Relaxed point defects in InBe2CuTe4 (I-4)

Each is one defect in a periodic cell, named by the atoms that it adds and removes. Nearby atoms may have rearranged, and its site needn't be the most stable one. Unless it was free, the lattice is the bulk crystal's, which may come from another functional.

One interstitial H atom (Be12Cu6HIn6Te24, charge +1), loosely relaxed in r2SCAN+rVV10:
49
Lattice="2.9708 -8.9125 -5.8532 2.9708 8.9125 -5.8532 8.9125 -2.9708 5.8532" pbc="T T T"
Cu 5.951 -2.973 -8.798
Be 8.936 -0.047 -8.669
Cu 5.765 3.087 -8.649
Te 4.553 -4.655 -7.449
Te 7.322 -1.318 -7.397
Te 4.535 1.251 -7.415
Be 6.038 -5.902 -5.983
In 2.993 -2.967 -5.881
In 8.936 -2.994 -5.86
Be 5.947 -0.015 -5.857
Be 11.863 -0.027 -5.883
In 8.924 2.957 -5.829
Te 4.771 -7.481 -4.529
Te 7.234 -4.575 -4.317
Te 13.152 -4.586 -4.298
Te 4.652 -1.394 -4.305
Te 10.592 -1.388 -4.308
Te 7.24 1.368 -4.307
Te 4.659 4.558 -4.314
H 3.668 -6.129 -4.111
Be 5.947 -2.982 -2.963
Be 11.864 -2.984 -2.961
Be 5.968 2.975 -2.974
Cu 8.923 -5.945 -2.947
Cu 2.976 0.007 -2.948
Cu 8.914 -0.012 -2.926
Te 10.29 -10.181 -1.602
Te 7.529 -7.606 -1.563
Te 4.389 -4.264 -1.552
Te 10.305 -4.277 -1.577
Te 1.592 -1.69 -1.6
Te 7.521 -1.698 -1.58
Te 4.408 1.666 -1.619
Te 10.308 1.669 -1.578
Te 7.534 4.263 -1.59
In 11.759 5.837 -0.125
Be 2.953 -2.975 -0.021
Be 8.913 -2.985 -0.035
In 5.962 -0.009 -0.02
In 11.884 0.005 -0.006
Be 8.905 2.951 -0.04
Te 10.162 -7.5 1.506
Te 7.618 -4.338 1.545
Te 10.206 -1.599 1.526
Te 4.223 -1.548 1.535
Te 7.623 1.581 1.536
Be 8.886 -5.929 2.912
Cu 5.925 -2.951 2.906
Be 8.925 -0.008 2.875

One interstitial H atom (Be12Cu6HIn6Te24, charge -1), loosely relaxed in r2SCAN+rVV10:
49
Lattice="2.9708 -8.9125 -5.8532 2.9708 8.9125 -5.8532 8.9125 -2.9708 5.8532" pbc="T T T"
Cu 6.006 -2.972 -8.878
Cu 5.895 2.916 -8.729
Te 4.583 -4.67 -7.596
Te 7.369 -1.334 -7.441
Te 4.526 1.244 -7.39
In 8.92 -3.037 -5.874
Be 5.98 -0.028 -5.885
Be 11.886 -0.03 -5.871
In 3.153 -3.14 -5.773
In 2.98 2.945 -5.836
Be 5.228 -5.295 -5.33
H 4.347 -4.466 -4.648
Te 4.61 -7.393 -4.251
Te 13.189 -4.578 -4.34
Te 10.627 -1.453 -4.322
Te 4.726 -1.365 -4.294
Te 7.297 1.348 -4.341
Te 4.725 4.526 -4.343
Te 7.291 -4.576 -4.248
Be 5.978 -8.951 -2.958
Cu 8.96 -0.051 -2.962
Be 5.976 2.882 -2.962
Cu 8.995 -5.978 -2.904
Be 6.018 -2.964 -2.933
Be 11.884 -3.045 -2.92
Cu 3.061 0.034 -2.923
Te 10.328 -10.209 -1.576
Te 7.546 -7.646 -1.584
Te 4.388 -4.278 -1.591
Te 1.619 -1.679 -1.602
Te 10.331 1.647 -1.581
Te 4.396 1.728 -1.558
Te 7.552 4.239 -1.605
Te 10.392 -4.359 -1.501
Te 7.58 -1.699 -1.549
In 5.941 0.028 -0.116
In 5.969 -5.952 -0.038
Be 3.011 -2.983 -0.047
Be 8.972 -3.025 -0.045
In 0.026 -0.021 -0.031
Be 8.926 2.941 -0.043
Te 7.643 -4.364 1.533
Te 4.304 -1.585 1.506
Te 10.218 -1.638 1.543
Te 7.635 1.553 1.505
Te 10.175 -7.564 1.563
Be 8.911 -0.036 2.85
Be 8.925 -5.951 2.899
Cu 5.964 -2.969 2.903

One interstitial H atom (Be12Cu6HIn6Te24, atomic moments summing to 0.6 μB), loosely relaxed in r2SCAN+rVV10:
49
Lattice="2.9708 -8.9125 -5.8532 2.9708 8.9125 -5.8532 8.9125 -2.9708 5.8532" pbc="T T T"
Cu 5.95 -2.974 -8.789
Be 8.991 -0.073 -8.737
Cu 5.628 3.22 -8.53
Te 4.549 -4.661 -7.441
Te 7.342 -1.299 -7.43
Te 4.517 1.253 -7.418
Be 6.027 -5.893 -5.958
In 2.994 -2.956 -5.883
In 8.928 -2.977 -5.867
Be 5.966 -0.001 -5.881
Te 4.889 -7.549 -4.54
Te 7.231 -4.559 -4.32
Te 13.108 -4.623 -4.265
Te 4.666 -1.366 -4.334
Te 10.595 -1.383 -4.318
Te 7.232 1.375 -4.315
Te 4.655 4.563 -4.325
H 3.806 -6.477 -3.652
Cu 8.928 -5.934 -2.957
Be 5.94 -2.956 -2.983
Be 11.846 -2.997 -2.965
Cu 2.983 0.016 -2.958
Be 5.964 2.979 -2.981
Cu 8.917 0.003 -2.938
Te 10.219 -10.1 -1.651
Te 7.568 -7.637 -1.599
Te 10.285 -4.267 -1.567
Te 4.371 -4.215 -1.571
Te 1.635 -1.714 -1.62
Te 7.523 -1.688 -1.594
Te 4.401 1.68 -1.614
Te 10.315 1.685 -1.59
Te 7.527 4.268 -1.59
In 11.713 5.847 -0.17
In 5.959 -5.963 -0.05
Be 8.884 -8.921 -0.049
Be 2.952 -2.968 -0.043
Be 8.894 -2.98 -0.026
In 5.958 -0.014 -0.015
In 11.866 0.008 0
Be 8.903 2.959 -0.046
Te 10.149 -7.489 1.466
Te 7.616 -4.337 1.549
Te 4.259 -1.612 1.512
Te 10.186 -1.592 1.534
Te 7.625 1.603 1.506
Be 8.911 -5.919 2.887
Cu 5.937 -2.962 2.913
Be 8.898 0.017 2.87
